Relaxed point defects in Y6IrO12 (R-3)

Each is one defect in a periodic cell, named by the atoms that it adds and removes. Nearby atoms may have rearranged, and its site needn't be the most stable one. Unless it was free, the lattice is the bulk crystal's, which may come from another functional.

One interstitial He atom (HeIr4O48Y24), relaxed in r2SCAN with the lattice free:
77
Lattice="0.0002 -5.6337 -6.2262 -9.7578 0.0002 0.0002 -14.6362 -2.8166 -21.7913" pbc="T T T"
O -16.268 -8.078 -27.02
O -20.637 -6.847 -25.946
Y -22.939 -6.643 -24.692
O -15.446 -6.515 -24.255
O -19.02 -7.198 -23.88
O -21.141 -5.28 -23.879
O -15.768 -4.016 -22.851
O -13.396 -6.826 -22.437
Y -15.473 -6.276 -22.007
Y -21.807 -5.267 -21.59
Y -18.078 -3.829 -21.593
O -11.02 -7.245 -21.167
O -17.5 -5.897 -21.168
O -20.307 -3.732 -21.167
O -14.151 -4.391 -20.798
O -15.148 -6.869 -19.715
O -11.807 -5.353 -19.321
O -18.266 -3.998 -19.322
He -14.648 -2.809 -19.135
Y -17.252 -5.989 -18.896
Y -20.349 -3.476 -18.897
Y -13.822 -4.982 -18.464
Y -16.939 -2.439 -18.463
O -15.916 -4.462 -18.027
O -12.581 -3.083 -18.03
O -10.88 -6.847 -16.609
O -8.162 -5.989 -16.605
O -10.259 -4.059 -16.606
O -13.869 -4.705 -16.208
O -16.676 -2.535 -16.206
Y -16.106 -4.606 -15.781
Y -12.362 -3.175 -15.782
Ir -9.768 -5.629 -15.574
Y -13.196 -6.652 -15.362
Y -18.699 -2.144 -15.363
O -15.424 -6.551 -14.942
O -11.382 -5.275 -14.541
O -8.656 -4.409 -14.54
O -15.755 -4.03 -13.494
O -13.037 -3.158 -13.492
O -8.995 -1.889 -13.096
Y -5.717 -6.294 -12.674
Y -11.221 -1.786 -12.671
Ir -14.649 -2.811 -12.461
Y -12.047 -5.266 -12.255
Y -8.319 -3.836 -12.255
O -7.741 -5.902 -11.834
O -10.547 -3.733 -11.833
O -14.145 -4.38 -11.427
O -16.261 -2.464 -11.428
O -13.539 -1.587 -11.424
O -11.802 -5.348 -9.987
O -8.52 -4.007 -9.986
Y -7.493 -5.986 -9.567
Y -10.598 -3.47 -9.565
Y -4.066 -4.959 -9.14
Y -7.169 -2.45 -9.142
O -6.145 -4.431 -8.72
O -12.62 -3.084 -8.716
O -9.268 -1.566 -8.314
O -10.27 -4.049 -7.287
O -4.121 -4.701 -6.871
O -6.916 -2.534 -6.873
O -13.397 -1.191 -6.867
Y -6.349 -4.603 -6.448
Y -2.612 -3.175 -6.447
Ir -9.771 -5.623 -6.266
Y -8.942 -2.149 -6.031
O -11.021 -1.613 -5.607
O -8.647 -4.402 -5.232
O -3.281 -3.161 -4.157
O -5.397 -1.242 -4.16
O -8.988 -1.895 -3.76
Y -1.463 -1.781 -3.34
Ir -4.891 -2.809 -3.124
O -3.79 -1.586 -2.09
O -8.161 -0.344 -1.065

One Ir vacancy (Ir5O72Y36, net moment 3 μB), relaxed in r2SCAN:
113
Lattice="-9.7554 0 0 14.6332 8.4485 9.3239 -24.3886 8.4485 -9.3239" pbc="T T T"
O -26.494 8.879 -8.328
O -30.371 10.121 -7.236
O -18.39 7.187 -6.753
Y -20.422 7.825 -6.372
Y -23.591 6.304 -6.089
Y -26.694 8.789 -6.124
Y -22.98 10.311 -5.905
O -15.912 6.829 -5.608
O -22.437 8.221 -5.555
O -25.202 10.34 -5.575
O -19.039 9.727 -5.188
O -21.151 11.669 -5.112
O -20.647 4.408 -4.138
O -17.925 5.26 -4.118
O -20.053 7.214 -4.094
O -25.521 12.886 -4.067
O -13.867 6.543 -3.721
O -16.685 8.704 -3.731
O -23.164 10.122 -3.656
Y -16.076 6.654 -3.342
Y -12.405 8.096 -3.294
Y -15.522 10.56 -3.311
Ir -9.785 5.625 -3.087
Ir -14.649 14.115 -3.056
Y -16.948 3.184 -2.895
Y -13.199 4.584 -2.884
Y -18.712 9.096 -2.923
Y -21.788 11.662 -2.811
Y -18.082 13.076 -2.846
O -15.417 4.702 -2.497
O -11.026 9.663 -2.467
O -17.529 10.978 -2.506
O -12.548 2.516 -2.4
O -20.35 13.315 -2.31
O -9.307 4.025 -2.064
O -11.393 5.957 -2.057
O -8.675 6.82 -2.052
O -14.139 12.59 -1.998
O -16.281 14.536 -2.039
O -9.958 1.531 -1.042
O -15.756 7.235 -1.039
O -13.035 8.092 -1.023
O -15.149 10.015 -1.035
O -4.229 0.954 -0.66
O -6.897 3.173 -0.664
O -18.227 12.767 -0.657
O -13.41 4.42 -0.61
O -8.997 9.352 -0.638
O -11.799 11.496 -0.57
Y -6.369 1.116 -0.198
Y -5.695 5.005 -0.22
Y -11.219 9.436 -0.197
Y -7.47 10.85 -0.208
Y -2.646 2.344 -0.096
Ir -4.889 8.446 0.003
Y -10.494 13.329 -0.015
Y -12.036 5.934 0.207
Y -8.31 7.429 0.204
Y -13.805 11.956 0.238
Y -8.883 3.554 0.277
Y -16.974 14.368 0.311
Y -13.368 15.914 0.31
O -1.251 3.94 0.637
O -10.533 7.476 0.623
O -12.583 13.866 0.621
O -7.715 5.382 0.668
O -6.148 12.418 0.684
O -15.583 16.048 0.677
O -4.387 6.875 1.033
O -6.506 8.793 1.037
O -3.795 9.661 1.042
O -9.207 14.845 1.024
O 1.513 1.502 1.147
O -3.335 2.627 2.116
O -5.426 4.457 2.13
O -10.883 9.955 2.111
O -8.175 10.872 2.093
O -10.401 12.687 2.156
O -2.058 5.889 2.474
O -8.509 7.268 2.476
O -4.103 12.172 2.485
O 0.722 3.818 2.556
O -6.861 14.354 2.579
Y -1.473 3.853 2.939
Y 2.252 5.299 2.915
Y -0.83 7.751 2.881
Y -6.352 12.281 2.916
Y -2.667 13.742 2.928
Ir 4.838 2.881 3.155
Ir -0.027 11.198 3.159
Y -4.08 6.281 3.303
Y -7.187 8.837 3.31
Y -3.419 10.227 3.302
O 3.603 6.853 3.74
O -2.863 8.149 3.718
O -5.665 10.337 3.735
O 5.94 4.078 4.215
O 0.519 9.64 4.182
O -1.621 11.501 4.215
O 1.085 12.443 4.151
O 1.584 5.29 5.211
O -0.501 7.203 5.183
O 5.615 6.576 5.6
O 2.87 8.726 5.637
O -3.661 10.043 5.574
Y 3.363 6.644 5.904
Y 7.17 8.083 5.909
Y 4.039 10.652 5.943
Y 0.806 9.129 6.457
O 8.442 9.623 6.846
O 10.922 6.907 7.264
O 6.225 8.354 8.204
O 4.927 8.642 8.32

One interstitial H atom (HIr2O24Y12, net moment 0.8 μB), relaxed in r2SCAN with the lattice free:
39
Lattice="-4.9421 -2.8412 -3.1034 4.9186 -2.7952 -3.1081 -0.0563 -11.2092 6.1538" pbc="T T T"
H -0.603 -4.166 -3.814
Ir -0.058 -11.237 -3.115
Ir -4.905 -2.841 -3.103
Y 1.69 -3.819 -2.968
Y 0.768 -7.723 -2.907
Y -2.473 -5.314 -2.939
O -0.662 -3.975 -2.852
O -1.343 -7.266 -2.491
O 2.049 -5.914 -2.455
O 1.05 -9.987 -2.097
O -4.454 -4.415 -2.059
O 3.269 -2.419 -2.061
O 4.386 -6.82 -1.057
O -3.352 -8.782 -1.032
O -1.131 -1.37 -1.013
O -2.084 -5.3 -0.703
O 1.194 -4.013 -0.703
O 0.708 -7.474 -0.637
Y -1.518 -7.389 -0.23
Y 2.268 -5.998 -0.204
Y -0.847 -3.52 -0.133
Y 0.775 -13.339 0.201
Y -2.364 -10.863 0.171
Y 1.389 -9.432 0.198
O -1.317 -12.832 0.594
O 2.004 -11.479 0.616
O -0.84 -9.339 0.599
O 1.098 -15.557 0.967
O -4.48 -9.994 1.024
O 3.242 -8.037 0.991
O 4.352 -12.48 2.015
O -1.145 -6.811 2.045
O -3.256 -14.406 2.087
O -2.111 -10.932 2.435
O 0.72 -13.088 2.476
O 1.206 -9.577 2.461
Y -1.545 -12.954 2.879
Y 2.251 -11.577 2.913
Y -0.886 -9.066 2.875
